Relaxed point defects in BGaP2 (I-42d)

Each is one defect in a periodic cell, named by the atoms that it adds and removes. Nearby atoms may have rearranged, and its site needn't be the most stable one. Unless it was free, the lattice is the bulk crystal's, which may come from another functional.

One P vacancy (B16Ga16P31, charge +3), relaxed in r2SCAN+rVV10:
63
Lattice="-10.0605 0 0 0 -10.0605 0 -5.0303 -5.0303 9.715" pbc="T T T"
Ga -2.509 -7.577 0.008
B -10.056 -5.027 0.045
B -5.009 -0.006 0.002
P -4.061 -8.79 1.212
P -0.942 -6.322 1.224
P -9.072 -3.76 1.214
P -4.045 -3.767 1.211
P -5.963 -1.302 1.166
P -0.937 -1.222 1.206
P -5.964 -6.245 1.252
Ga -2.508 -10.019 2.401
B -5.015 -7.542 2.436
Ga -7.532 -4.986 2.426
Ga -2.544 -5.044 2.433
B -10.049 -2.517 2.399
B -5.007 -2.525 2.444
Ga -7.327 -10.228 2.583
B -10.252 -7.203 2.75
P -8.839 -11.585 3.635
P -3.74 -11.585 3.622
P -6.318 -8.478 3.619
P -11.328 -3.483 3.602
P -11.344 -8.493 3.692
P -8.736 -6.554 3.655
P -3.78 -6.574 3.661
P -6.289 -3.473 3.653
Ga -5.032 -10.08 4.843
Ga -10.099 -4.998 4.841
B -12.565 -2.513 4.846
B -7.552 -12.56 4.865
Ga -10.057 -10.031 4.875
B -7.547 -7.559 4.901
B -2.56 -7.543 4.91
Ga -5.033 -5.017 4.852
P -8.549 -3.771 6.048
P -3.482 -3.769 6.048
P -11.604 -11.311 6.06
P -6.571 -11.308 6.077
P -8.514 -8.813 6.094
P -3.52 -8.814 6.086
P -11.599 -6.284 6.063
P -6.567 -6.273 6.073
Ga -5.032 -12.601 7.248
B -7.588 -5.037 7.244
Ga -10.064 -12.56 7.275
B -12.59 -10.088 7.294
B -7.538 -10.062 7.311
Ga -10.07 -7.555 7.271
Ga -5.073 -7.581 7.279
B -12.579 -5.022 7.253
P -6.302 -14.136 8.447
P -11.328 -14.159 8.513
P -13.896 -11.052 8.512
P -8.789 -11.052 8.51
P -11.312 -9.103 8.482
P -6.286 -9.089 8.538
P -13.78 -6.034 8.473
P -8.817 -6.003 8.479
B -5.217 -5.37 9.401
Ga -12.357 -12.415 9.542
B -10.04 -10.052 9.701
Ga -12.558 -7.587 9.7
Ga -7.566 -7.528 9.7

One P vacancy (B16Ga16P31, charge -3), loosely relaxed in r2SCAN+rVV10:
63
Lattice="-10.0605 0 0 0 -10.0605 0 -5.0303 -5.0303 9.715" pbc="T T T"
B -4.994 -5.017 0.031
Ga -9.058 -8.755 1.073
P -6.004 -6.351 1.118
P -4.029 -8.766 1.196
P -0.977 -6.234 1.202
P -9.06 -3.746 1.19
P -4.016 -3.734 1.203
P -5.95 -1.258 1.213
P -0.91 -1.208 1.151
Ga -7.478 -9.986 2.323
Ga -7.47 -5.06 2.329
Ga -2.462 -10.021 2.372
B -4.989 -7.484 2.412
B -10.024 -7.41 2.415
Ga -2.501 -4.992 2.398
B -10.014 -2.474 2.407
B -4.982 -2.504 2.421
P -3.722 -11.569 3.615
P -8.741 -11.546 3.604
P -11.26 -8.474 3.593
P -6.236 -8.493 3.629
P -8.769 -6.501 3.625
P -3.725 -6.543 3.638
P -11.292 -3.458 3.62
P -6.28 -3.482 3.619
Ga -10.034 -10.04 4.82
Ga -4.995 -10.037 4.822
B -7.518 -7.523 4.823
Ga -10.024 -4.985 4.842
Ga -5.001 -5.001 4.83
B -12.541 -12.553 4.856
B -7.534 -12.551 4.853
B -12.526 -7.534 4.854
P -8.505 -8.782 6.046
P -6.553 -6.26 6.036
P -11.566 -11.293 6.077
P -6.525 -11.292 6.054
P -3.445 -8.837 6.057
P -11.557 -6.256 6.056
P -3.463 -3.761 6.063
P -8.544 -3.721 6.083
Ga -5.009 -7.573 7.207
B -7.556 -5.01 7.24
Ga -4.974 -12.532 7.314
B -12.575 -10.112 7.344
B -7.527 -10.049 7.267
Ga -10.049 -7.536 7.278
B -12.531 -5.024 7.292
Ga -10.143 -12.607 7.39
P -6.281 -14.131 8.418
P -13.83 -6.053 8.404
P -8.799 -11.022 8.491
P -11.292 -9.085 8.501
P -6.275 -9.056 8.469
P -8.804 -5.978 8.482
P -11.456 -14.059 8.645
P -13.787 -11.122 8.636
B -5.023 -5.061 9.533
B -10.058 -15.064 9.69
Ga -7.5 -12.568 9.677
B -5.025 -10.039 9.681
Ga -12.548 -7.514 9.698
Ga -7.516 -7.503 9.692

One P vacancy (B16Ga16P31, charge +1), loosely relaxed in r2SCAN+rVV10:
63
Lattice="-10.0605 0 0 0 -10.0605 0 -5.0303 -5.0303 9.715" pbc="T T T"
Ga -2.493 -7.573 0.013
B -5.034 -5.073 0.002
B -10.041 -5.049 0.04
Ga -7.63 -7.818 0.269
P -4.056 -8.786 1.211
P -6.016 -6.324 1.228
P -0.958 -6.297 1.24
P -9.062 -3.759 1.211
P -4.076 -3.772 1.221
P -6.017 -1.218 1.196
P -0.95 -1.239 1.196
Ga -7.632 -9.79 2.148
Ga -2.502 -10.019 2.395
Ga -7.511 -4.999 2.412
Ga -2.544 -5.023 2.445
B -10.034 -2.495 2.4
B -5.035 -2.481 2.427
B -5.017 -7.539 2.461
B -10.205 -7.238 2.713
P -8.781 -11.474 3.518
P -3.74 -11.576 3.621
P -6.305 -8.522 3.629
P -11.308 -3.47 3.609
P -6.287 -3.451 3.635
P -11.314 -8.5 3.678
P -3.77 -6.575 3.671
P -8.735 -6.538 3.67
B -12.555 -12.568 4.847
B -7.544 -12.498 4.807
Ga -5.037 -10.066 4.831
Ga -10.076 -4.995 4.847
Ga -5.027 -5.002 4.842
Ga -10.031 -10.05 4.853
B -12.601 -7.556 4.918
B -7.518 -7.56 4.889
P -8.539 -3.734 6.025
P -11.581 -11.312 6.065
P -6.552 -11.303 6.074
P -3.492 -8.857 6.11
P -8.504 -8.812 6.088
P -11.579 -6.291 6.066
P -6.552 -6.269 6.066
P -3.473 -3.768 6.05
B -7.572 -5.022 7.234
Ga -10.08 -12.575 7.298
Ga -5.01 -12.584 7.272
B -12.569 -10.134 7.343
B -7.53 -10.066 7.305
Ga -10.061 -7.57 7.282
Ga -5.052 -7.592 7.263
B -12.551 -5.02 7.262
P -13.777 -6.057 8.448
P -11.325 -14.118 8.51
P -6.28 -14.135 8.458
P -8.786 -11.062 8.509
P -11.303 -9.125 8.501
P -6.269 -9.1 8.53
P -8.811 -6.004 8.475
P -13.828 -11.168 8.626
B -5.169 -5.341 9.434
Ga -12.529 -7.571 9.712
Ga -7.569 -7.551 9.694
B -10.045 -5.036 9.697

One P vacancy (B16Ga16P31, charge -1, atomic moments summing to 1 μB), loosely relaxed in r2SCAN+rVV10:
63
Lattice="-10.0605 0 0 0 -10.0605 0 -5.0303 -5.0303 9.715" pbc="T T T"
Ga -2.469 -7.578 0.005
B -10.05 -5.058 0.036
B -5.042 -5.072 0.012
Ga -2.527 -2.519 0.01
Ga -7.646 -7.864 0.307
P -4.044 -8.791 1.217
P -6.027 -6.335 1.23
P -0.959 -6.308 1.247
P -9.069 -3.757 1.211
P -4.085 -3.775 1.218
P -6.014 -1.224 1.204
P -0.965 -1.235 1.181
Ga -7.637 -9.747 2.121
Ga -2.478 -10.024 2.415
Ga -7.525 -5.017 2.424
Ga -2.518 -5.027 2.412
B -10.047 -2.48 2.4
B -5.032 -2.49 2.418
B -5.01 -7.538 2.463
B -10.147 -7.336 2.634
P -8.781 -11.457 3.509
P -3.744 -11.589 3.617
P -6.296 -8.519 3.639
P -11.308 -3.472 3.614
P -6.292 -3.453 3.633
P -11.312 -8.476 3.668
P -3.756 -6.566 3.668
P -8.776 -6.518 3.69
B -7.549 -12.491 4.804
Ga -5.032 -10.068 4.815
Ga -10.05 -10.037 4.839
Ga -5.028 -5.007 4.842
B -12.587 -7.565 4.911
B -7.523 -7.539 4.874
Ga -10.06 -4.992 4.857
B -12.558 -2.514 4.852
P -8.544 -3.708 6.032
P -11.576 -11.316 6.07
P -6.549 -11.296 6.069
P -3.497 -8.882 6.093
P -8.505 -8.805 6.081
P -11.586 -6.282 6.073
P -6.56 -6.267 6.069
P -3.474 -3.771 6.062
B -7.572 -5.001 7.233
Ga -10.068 -12.568 7.312
Ga -5.03 -12.597 7.288
B -12.572 -10.145 7.346
B -7.527 -10.057 7.306
Ga -10.066 -7.565 7.285
Ga -5.02 -7.576 7.255
B -12.549 -5.028 7.285
P -13.806 -6.062 8.435
P -6.29 -14.162 8.454
P -11.319 -14.11 8.512
P -8.784 -11.053 8.521
P -11.314 -9.123 8.507
P -6.266 -9.087 8.524
P -8.804 -6.008 8.475
P -13.83 -11.18 8.631
B -5.168 -5.301 9.456
Ga -12.546 -7.549 9.705
B -10.038 -5.039 9.699

One P vacancy (B16Ga16P31, charge +2, atomic moments summing to 0.5 μB), loosely relaxed in r2SCAN+rVV10:
63
Lattice="-10.0605 0 0 0 -10.0605 0 -5.0303 -5.0303 9.715" pbc="T T T"
Ga -2.502 -7.576 0.01
B -10.05 -5.04 0.043
Ga -7.504 -7.644 0.107
P -4.061 -8.788 1.21
P -5.989 -6.283 1.248
P -0.954 -6.308 1.235
P -9.069 -3.761 1.212
P -4.069 -3.771 1.213
P -5.984 -1.263 1.169
P -0.945 -1.232 1.197
Ga -7.497 -9.975 2.317
Ga -2.505 -10.018 2.396
Ga -7.52 -4.988 2.423
Ga -2.546 -5.028 2.44
B -10.041 -2.503 2.398
B -5.025 -2.497 2.437
B -5.011 -7.533 2.451
B -10.233 -7.214 2.738
P -3.74 -11.579 3.621
P -8.802 -11.521 3.565
P -6.298 -8.491 3.633
P -11.317 -3.474 3.604
P -6.288 -3.456 3.646
P -11.33 -8.496 3.687
P -3.77 -6.572 3.672
P -8.734 -6.543 3.665
B -7.547 -12.518 4.833
Ga -5.037 -10.077 4.836
Ga -10.087 -4.995 4.843
Ga -5.029 -5.005 4.847
B -12.561 -2.51 4.847
Ga -10.041 -10.042 4.858
B -7.528 -7.555 4.896
B -2.55 -7.552 4.92
P -8.546 -3.747 6.034
P -11.592 -11.312 6.059
P -6.56 -11.304 6.076
P -8.506 -8.814 6.089
P -3.506 -8.841 6.103
P -11.585 -6.288 6.066
P -6.555 -6.268 6.069
P -3.476 -3.768 6.052
B -7.577 -5.027 7.234
Ga -10.076 -12.561 7.287
Ga -5.019 -12.59 7.264
B -12.578 -10.123 7.324
B -7.534 -10.063 7.31
Ga -10.065 -7.568 7.275
Ga -5.063 -7.588 7.273
B -12.562 -5.024 7.259
P -11.318 -14.144 8.503
P -6.29 -14.135 8.452
P -8.79 -11.059 8.51
P -11.309 -9.121 8.489
P -6.277 -9.098 8.535
P -13.778 -6.05 8.458
P -8.81 -6.006 8.468
P -13.858 -11.122 8.58
B -5.193 -5.357 9.415
B -10.058 -10.083 9.706
Ga -12.542 -7.585 9.703
Ga -7.57 -7.543 9.695
B -10.039 -5.038 9.698

One P vacancy (B16Ga16P31, charge -2, atomic moments summing to 0.6 μB), loosely relaxed in r2SCAN+rVV10:
63
Lattice="-10.0605 0 0 0 -10.0605 0 -5.0303 -5.0303 9.715" pbc="T T T"
B -5.004 -5.035 0.008
Ga -9.023 -8.76 1.06
P -5.999 -6.356 1.124
P -4.018 -8.771 1.201
P -0.974 -6.237 1.198
P -4.022 -3.751 1.207
P -9.06 -3.742 1.185
P -5.948 -1.265 1.213
P -0.918 -1.2 1.162
Ga -7.464 -9.989 2.333
Ga -7.491 -5.062 2.323
Ga -2.468 -10.022 2.389
B -4.992 -7.498 2.417
B -10.052 -7.411 2.431
Ga -2.498 -4.995 2.402
B -10.013 -2.47 2.402
B -4.987 -2.513 2.422
P -3.721 -11.578 3.615
P -8.74 -11.544 3.599
P -11.262 -8.469 3.603
P -6.232 -8.499 3.637
P -8.766 -6.516 3.615
P -3.731 -6.539 3.637
P -11.294 -3.453 3.61
P -6.281 -3.494 3.612
B -7.54 -12.56 4.847
Ga -10.03 -10.04 4.823
Ga -4.992 -10.041 4.827
B -7.519 -7.53 4.826
Ga -10.032 -4.986 4.824
Ga -5.003 -4.999 4.839
B -12.539 -12.554 4.855
B -12.54 -7.525 4.869
P -6.527 -11.295 6.049
P -8.501 -8.782 6.047
P -6.558 -6.259 6.04
P -11.568 -11.291 6.073
P -3.447 -8.833 6.062
P -11.553 -6.242 6.062
P -8.547 -3.73 6.065
P -3.465 -3.747 6.065
Ga -5.01 -7.564 7.215
B -7.568 -5.008 7.238
Ga -4.977 -12.523 7.313
B -12.573 -10.108 7.344
B -7.524 -10.043 7.264
Ga -10.05 -7.539 7.273
B -12.543 -4.991 7.306
Ga -10.125 -12.592 7.364
P -6.292 -14.12 8.413
P -13.816 -6.032 8.418
P -8.785 -11.024 8.482
P -11.292 -9.087 8.497
P -6.269 -9.054 8.474
P -8.807 -5.98 8.48
P -11.408 -14.047 8.646
P -13.779 -11.123 8.637
B -5.056 -5.071 9.518
B -10.045 -15.069 9.708
Ga -7.503 -12.565 9.681
B -5.02 -10.04 9.682
Ga -12.542 -7.516 9.698
Ga -7.528 -7.509 9.692

One Ga vacancy (B16Ga15P32, charge -3), loosely relaxed in r2SCAN+rVV10:
63
Lattice="-10.0605 0 0 0 -10.0605 0 -5.0303 -5.0303 9.715" pbc="T T T"
B -10.058 -10.066 0.018
B -10.062 -5.038 0.009
B -5.028 -0.004 0.003
P -9.085 -8.792 1.23
P -4.023 -8.81 1.223
P -6.007 -6.294 1.204
P -0.982 -6.291 1.217
P -9.078 -3.763 1.211
P -4.051 -3.763 1.204
P -0.974 -1.267 1.231
P -6.031 -1.242 1.227
B -5.025 -7.558 2.425
Ga -7.547 -5.028 2.423
Ga -2.524 -5.039 2.431
B -5.033 -2.51 2.424
Ga -7.629 -10.108 2.511
Ga -2.437 -10.018 2.513
B -10.091 -7.558 2.462
B -10.029 -2.516 2.458
P -3.76 -11.605 3.634
P -6.305 -8.52 3.636
P -8.793 -6.571 3.637
P -3.774 -6.579 3.644
P -11.332 -3.496 3.64
P -6.295 -3.487 3.639
P -8.91 -11.546 3.759
P -11.217 -8.585 3.764
Ga -5.028 -10.06 4.837
B -12.559 -7.564 4.834
Ga -10.057 -5.031 4.849
Ga -5.027 -5.025 4.843
B -7.558 -2.502 4.828
B -12.569 -12.57 4.888
B -7.539 -7.55 4.888
P -8.55 -8.899 5.939
P -11.573 -11.21 5.952
P -6.569 -11.308 6.063
P -3.491 -8.811 6.068
P -11.597 -6.291 6.068
P -6.566 -6.267 6.069
P -8.522 -3.765 6.065
P -3.488 -3.787 6.065
Ga -10.111 -12.495 7.176
Ga -10.016 -7.634 7.174
Ga -5.033 -12.582 7.262
B -12.58 -10.107 7.273
B -7.545 -10.022 7.261
Ga -5.035 -7.549 7.262
B -12.564 -5.035 7.294
B -7.554 -5.033 7.295
P -11.294 -14.092 8.479
P -6.287 -14.114 8.502
P -13.852 -11.049 8.504
P -8.81 -11.03 8.469
P -11.319 -9.095 8.471
P -6.283 -9.082 8.496
P -13.841 -6.013 8.501
P -8.834 -6.035 8.48
Ga -12.58 -12.588 9.705
Ga -7.554 -12.561 9.698
B -10.057 -10.063 9.702
Ga -12.56 -7.552 9.701
Ga -7.536 -7.531 9.703

One Ga vacancy (B16Ga15P32, charge -2, atomic moments summing to 0.6 μB), relaxed in r2SCAN+rVV10:
63
Lattice="-10.0605 0 0 0 -10.0605 0 -5.0303 -5.0303 9.715" pbc="T T T"
B -10.058 -10.064 0.023
B -10.06 -5.024 0.005
B -5.038 -0.008 0.002
P -9.086 -8.792 1.234
P -4.028 -8.81 1.218
P -6.004 -6.292 1.202
P -0.976 -6.301 1.212
P -9.077 -3.752 1.224
P -4.058 -3.761 1.202
P -0.977 -1.258 1.238
P -6.036 -1.248 1.229
B -5.024 -7.553 2.421
Ga -7.548 -5.033 2.42
Ga -2.522 -5.038 2.411
B -5.038 -2.512 2.428
Ga -7.616 -10.084 2.504
Ga -2.456 -10.026 2.505
B -10.082 -7.567 2.476
B -10.048 -2.498 2.483
P -3.768 -11.607 3.634
P -6.296 -8.517 3.637
P -8.791 -6.57 3.641
P -3.773 -6.569 3.63
P -11.34 -3.507 3.64
P -6.303 -3.491 3.639
P -8.863 -11.564 3.767
P -11.255 -8.571 3.769
Ga -5.027 -10.06 4.841
B -2.512 -7.546 4.839
Ga -5.03 -5.029 4.842
B -7.537 -7.547 4.881
Ga -10.058 -5.033 4.85
B -12.58 -2.523 4.875
B -7.548 -2.516 4.86
P -11.553 -11.248 5.928
P -8.554 -8.891 5.926
P -6.56 -11.314 6.073
P -3.494 -8.799 6.061
P -11.602 -6.284 6.068
P -6.563 -6.273 6.071
P -8.521 -3.778 6.077
P -3.495 -3.786 6.07
Ga -10.101 -12.514 7.193
B -12.55 -10.081 7.24
B -7.557 -10.033 7.249
Ga -10.028 -7.627 7.174
Ga -5.027 -12.58 7.277
Ga -5.034 -7.548 7.272
B -12.569 -5.032 7.295
B -7.55 -5.039 7.3
P -11.304 -14.096 8.484
P -6.283 -14.118 8.505
P -13.823 -11.036 8.485
P -8.814 -11.034 8.469
P -11.311 -9.09 8.467
P -6.29 -9.079 8.491
P -13.843 -6.009 8.505
P -8.831 -6.042 8.475
Ga -12.578 -12.58 9.706
Ga -7.552 -12.565 9.695
B -10.058 -10.063 9.7
Ga -12.564 -7.551 9.698
Ga -7.538 -7.533 9.708

One B vacancy (B15Ga16P32, charge -3), loosely relaxed in r2SCAN+rVV10:
63
Lattice="-10.0605 0 0 0 -10.0605 0 -5.0303 -5.0303 9.715" pbc="T T T"
B -10.057 -5.031 0.003
B -5.027 -5.032 0.002
Ga -2.48 -2.486 0.048
B -5.029 -0.001 0.002
Ga -7.585 -7.573 0.051
P -4.026 -8.799 1.201
P -9.162 -8.733 1.222
P -5.986 -6.307 1.2
P -0.972 -6.291 1.215
P -9.084 -3.759 1.211
P -4.075 -3.751 1.211
P -6.035 -1.252 1.202
P -0.897 -1.307 1.193
Ga -2.447 -10.114 2.35
Ga -7.619 -10.009 2.359
B -5.014 -7.565 2.432
Ga -7.532 -5.031 2.39
Ga -2.533 -5.037 2.392
B -5.045 -2.499 2.435
B -10.001 -7.481 2.483
B -10.122 -2.574 2.467
P -8.82 -11.613 3.619
P -3.765 -11.586 3.635
P -11.313 -8.511 3.623
P -6.299 -8.538 3.638
P -3.766 -6.574 3.641
P -6.303 -3.491 3.643
P -8.771 -6.512 3.674
P -11.351 -3.542 3.667
Ga -10.059 -10.057 4.826
Ga -5.026 -10.058 4.843
B -7.561 -12.565 4.856
B -12.564 -7.568 4.858
B -7.525 -7.535 4.866
Ga -10.056 -5.024 4.862
Ga -5.027 -5.027 4.859
B -2.527 -2.529 4.864
P -11.56 -6.308 6.045
P -11.598 -11.309 6.065
P -6.557 -11.311 6.061
P -8.52 -8.805 6.063
P -3.506 -8.808 6.072
P -6.573 -6.266 6.082
P -8.563 -3.752 6.059
P -3.484 -3.787 6.081
Ga -10.068 -12.56 7.308
Ga -5.087 -12.641 7.323
B -12.588 -10.074 7.288
B -7.531 -10.056 7.284
Ga -10.064 -7.565 7.297
Ga -4.985 -7.489 7.328
B -12.533 -5.089 7.255
B -7.584 -4.984 7.261
P -6.279 -14.212 8.51
P -11.323 -14.117 8.493
P -13.85 -11.062 8.497
P -8.799 -11.024 8.51
P -11.328 -9.098 8.508
P -6.281 -9.066 8.498
P -8.812 -6.011 8.493
P -13.841 -5.918 8.499
Ga -7.489 -12.622 9.636
Ga -12.623 -7.493 9.632

One B vacancy (B15Ga16P32, charge -2, atomic moments summing to 0.6 μB), loosely relaxed in r2SCAN+rVV10:
63
Lattice="-10.0605 0 0 0 -10.0605 0 -5.0303 -5.0303 9.715" pbc="T T T"
B -5.028 -10.06 0.003
Ga -7.61 -7.607 0.015
B -10.058 -5.03 0.014
Ga -2.452 -2.448 0.013
P -4.036 -8.788 1.196
P -6.009 -6.304 1.197
P -0.978 -6.301 1.21
P -4.053 -3.751 1.202
P -9.078 -3.749 1.209
P -6.024 -1.264 1.194
P -9.162 -8.817 1.285
P -0.897 -1.231 1.275
Ga -7.577 -10.054 2.399
Ga -2.491 -10.073 2.397
B -5.024 -7.556 2.424
Ga -7.54 -5.025 2.393
Ga -2.525 -5.041 2.393
B -5.035 -2.51 2.425
B -10.04 -7.519 2.478
B -10.08 -2.542 2.471
P -3.775 -11.595 3.634
P -6.294 -8.533 3.634
P -3.773 -6.571 3.639
P -11.347 -3.519 3.645
P -6.297 -3.493 3.642
P -8.803 -11.611 3.651
P -11.33 -8.514 3.653
P -8.774 -6.539 3.651
Ga -10.059 -10.056 4.846
Ga -5.029 -10.062 4.845
Ga -10.054 -5.028 4.834
B -7.548 -12.572 4.866
B -12.575 -7.558 4.869
B -7.528 -7.539 4.858
Ga -5.027 -5.027 4.86
B -2.523 -2.524 4.856
P -11.562 -6.294 6.042
P -11.602 -11.313 6.065
P -6.558 -11.308 6.07
P -8.516 -8.8 6.065
P -3.507 -8.814 6.071
P -6.571 -6.272 6.075
P -8.559 -3.762 6.052
P -3.484 -3.782 6.075
B -12.539 -5.078 7.248
Ga -10.068 -12.566 7.295
Ga -5.083 -12.63 7.313
B -12.586 -10.08 7.291
B -7.535 -10.05 7.288
Ga -10.062 -7.559 7.292
Ga -4.983 -7.5 7.312
B -7.577 -4.989 7.252
P -6.279 -14.191 8.502
P -11.323 -14.125 8.488
P -13.86 -11.06 8.501
P -8.805 -11.026 8.501
P -11.324 -9.097 8.498
P -6.273 -9.062 8.502
P -8.811 -5.999 8.489
P -13.843 -5.936 8.493
Ga -7.502 -12.614 9.627
Ga -12.612 -7.501 9.624
B -10.058 -10.061 9.702

One interstitial P atom (B16Ga16P33, charge +1), loosely relaxed in r2SCAN+rVV10:
65
Lattice="-10.0605 0 0 0 -10.0605 0 -5.0303 -5.0303 9.715" pbc="T T T"
B -5.047 -5.042 0.01
Ga -2.396 -2.544 0.063
P -0.881 -0.917 0.998
P -9.074 -3.976 1.093
P -4.089 -8.815 1.201
P -9.044 -8.709 1.164
P -5.992 -6.307 1.212
P -0.996 -6.335 1.178
P -4.069 -3.78 1.207
P -6.014 -1.273 1.204
P -10.873 -3.321 2.116
B -9.895 -1.785 2.293
Ga -7.504 -9.977 2.365
Ga -2.532 -10.045 2.394
B -10.066 -7.552 2.415
B -5.066 -7.598 2.437
Ga -2.678 -5.216 2.403
Ga -7.529 -5.085 2.444
B -5.043 -2.54 2.418
P -3.745 -11.642 3.598
P -11.338 -8.53 3.625
P -6.304 -8.534 3.645
P -8.803 -6.606 3.641
P -6.311 -3.507 3.623
P -8.7 -11.434 3.66
P -3.838 -6.679 3.661
P -11.58 -3.925 3.989
Ga -5.013 -10.074 4.806
Ga -5.053 -5.069 4.829
B -7.548 -2.534 4.839
Ga -10.092 -10.014 4.872
B -12.578 -7.589 4.872
B -7.558 -7.573 4.875
B -2.582 -2.561 4.907
Ga -9.993 -5.199 4.999
P -11.594 -11.344 6.045
P -6.584 -11.298 6.011
P -8.549 -8.809 6.099
P -3.495 -8.838 6.065
P -11.6 -6.374 6.144
P -6.585 -6.293 6.067
P -8.531 -3.781 6.06
P -3.554 -3.827 6.088
Ga -5.077 -12.574 7.183
Ga -10.072 -12.598 7.272
B -12.574 -10.093 7.265
B -7.557 -10.077 7.273
Ga -5.039 -7.556 7.264
B -12.567 -5.06 7.276
B -7.552 -5.039 7.283
Ga -10.072 -7.592 7.375
P -6.325 -14.018 8.408
P -13.828 -11.132 8.399
P -11.308 -14.146 8.482
P -8.839 -11.04 8.486
P -11.367 -9.127 8.535
P -6.268 -9.131 8.46
P -13.869 -5.96 8.466
P -8.78 -6.042 8.529
B -4.979 -14.839 9.554
B -5.021 -10.207 9.586
Ga -12.521 -12.559 9.669
Ga -7.598 -12.586 9.693
Ga -12.62 -7.503 9.7
B -10.06 -5.063 9.704

One interstitial P atom (B16Ga16P33, charge +3), loosely relaxed in r2SCAN+rVV10:
65
Lattice="-10.0605 0 0 0 -10.0605 0 -5.0303 -5.0303 9.715" pbc="T T T"
B -5.063 -10.047 0
B -10.044 -4.991 0.015
B -5.03 -5.027 0.005
Ga -7.447 -2.579 0.024
Ga -2.608 -7.349 0.16
P -0.872 -9.136 0.724
P -0.935 -1.411 1.094
P -4.105 -8.779 1.215
P -6.005 -6.268 1.207
P -9.038 -3.76 1.207
P -4.087 -3.755 1.225
P -6 -1.243 1.222
P -0.92 -6.189 1.282
P -8.997 -8.55 1.439
B -5.056 -7.518 2.441
Ga -7.514 -5.007 2.438
Ga -2.561 -4.994 2.446
B -9.999 -2.538 2.442
Ga -7.54 -10.093 2.454
Ga -2.592 -9.99 2.496
B -5.035 -2.5 2.452
B -10.019 -7.359 2.611
P -3.756 -11.612 3.643
P -6.305 -8.5 3.637
P -3.788 -6.558 3.649
P -11.32 -3.465 3.614
P -8.805 -11.588 3.659
P -11.298 -8.476 3.694
P -6.296 -3.468 3.652
P -8.746 -6.447 3.75
Ga -5.033 -10.04 4.833
Ga -5.033 -5.003 4.846
B -12.547 -12.56 4.854
B -7.543 -12.564 4.869
Ga -10.046 -10.041 4.872
B -7.531 -7.532 4.878
B -2.536 -7.532 4.869
Ga -10.062 -4.954 4.87
P -11.571 -6.263 6.023
P -3.455 -3.769 6.033
P -11.596 -11.291 6.069
P -6.56 -11.301 6.069
P -8.5 -8.791 6.072
P -3.485 -8.815 6.054
P -6.566 -6.266 6.075
P -8.55 -3.718 6.084
Ga -4.97 -12.541 7.219
Ga -10.085 -7.561 7.244
Ga -5.055 -7.599 7.24
B -7.679 -5.063 7.237
B -12.526 -5.015 7.216
Ga -10.081 -12.551 7.295
B -12.584 -10.064 7.288
B -7.53 -10.042 7.289
P -6.158 -4.27 8.232
P -13.625 -6.14 8.396
P -11.338 -14.103 8.5
P -13.856 -11.018 8.504
P -8.808 -10.999 8.476
P -11.296 -9.112 8.477
P -6.285 -9.076 8.515
P -8.881 -5.999 8.487
B -5.133 -5.631 9.2
Ga -7.67 -7.58 9.638
Ga -12.551 -12.516 9.67

One interstitial P atom (B16Ga16P33, charge -1), loosely relaxed in r2SCAN+rVV10:
65
Lattice="-10.0605 0 0 0 -10.0605 0 -5.0303 -5.0303 9.715" pbc="T T T"
B -4.992 -5.002 0.031
B -0.007 -5.032 0.013
P -4.065 -8.793 1.212
P -0.984 -6.307 1.229
P -5.949 -6.234 1.237
P -9.102 -3.77 1.224
P -4.053 -3.74 1.219
P -6.03 -1.262 1.199
P -1.011 -1.271 1.173
P -8.722 -8.387 1.703
Ga -2.495 -10.024 2.406
B -5.022 -7.546 2.449
Ga -7.548 -5.019 2.442
Ga -2.53 -5.029 2.413
B -10.083 -2.511 2.42
B -5.034 -2.501 2.431
Ga -7.473 -10.104 2.517
B -10.064 -7.354 2.647
P -8.825 -11.596 3.644
P -3.775 -11.574 3.63
P -3.785 -6.56 3.65
P -11.37 -3.464 3.629
P -6.305 -3.47 3.649
P -11.325 -8.479 3.674
P -6.261 -8.537 3.702
P -8.814 -6.42 3.797
B -7.564 -12.57 4.874
B -2.54 -12.562 4.871
Ga -10.08 -10.054 4.859
Ga -5.022 -10.09 4.893
B -7.564 -7.569 4.862
B -2.541 -7.539 4.87
Ga -5.062 -5.027 4.86
Ga -10.144 -4.938 4.904
P -3.469 -8.834 6.036
P -6.626 -6.312 6.037
P -8.608 -3.731 6.05
P -11.612 -11.303 6.091
P -6.567 -11.34 6.111
P -8.541 -8.821 6.08
P -11.624 -6.28 6.076
P -3.515 -3.783 6.074
B -7.763 -5.13 7.136
Ga -5.068 -7.644 7.183
Ga -10.082 -12.562 7.324
B -7.562 -10.082 7.307
B -12.559 -10.019 7.301
Ga -10.111 -7.58 7.28
B -12.614 -5.056 7.291
Ga -5.035 -12.661 7.382
P -6.543 -14.33 8.303
P -13.884 -6.158 8.371
P -11.336 -14.127 8.509
P -13.824 -10.979 8.481
P -8.808 -11.047 8.534
P -11.316 -9.086 8.521
P -6.309 -9.096 8.501
P -8.89 -6.053 8.473
B -5.276 -5.342 9.372
P -14.662 -13.675 9.619
Ga -7.504 -12.66 9.682
Ga -12.461 -12.473 9.679
Ga -12.608 -7.556 9.703
Ga -7.573 -7.541 9.7
B -10.076 -5.041 9.713
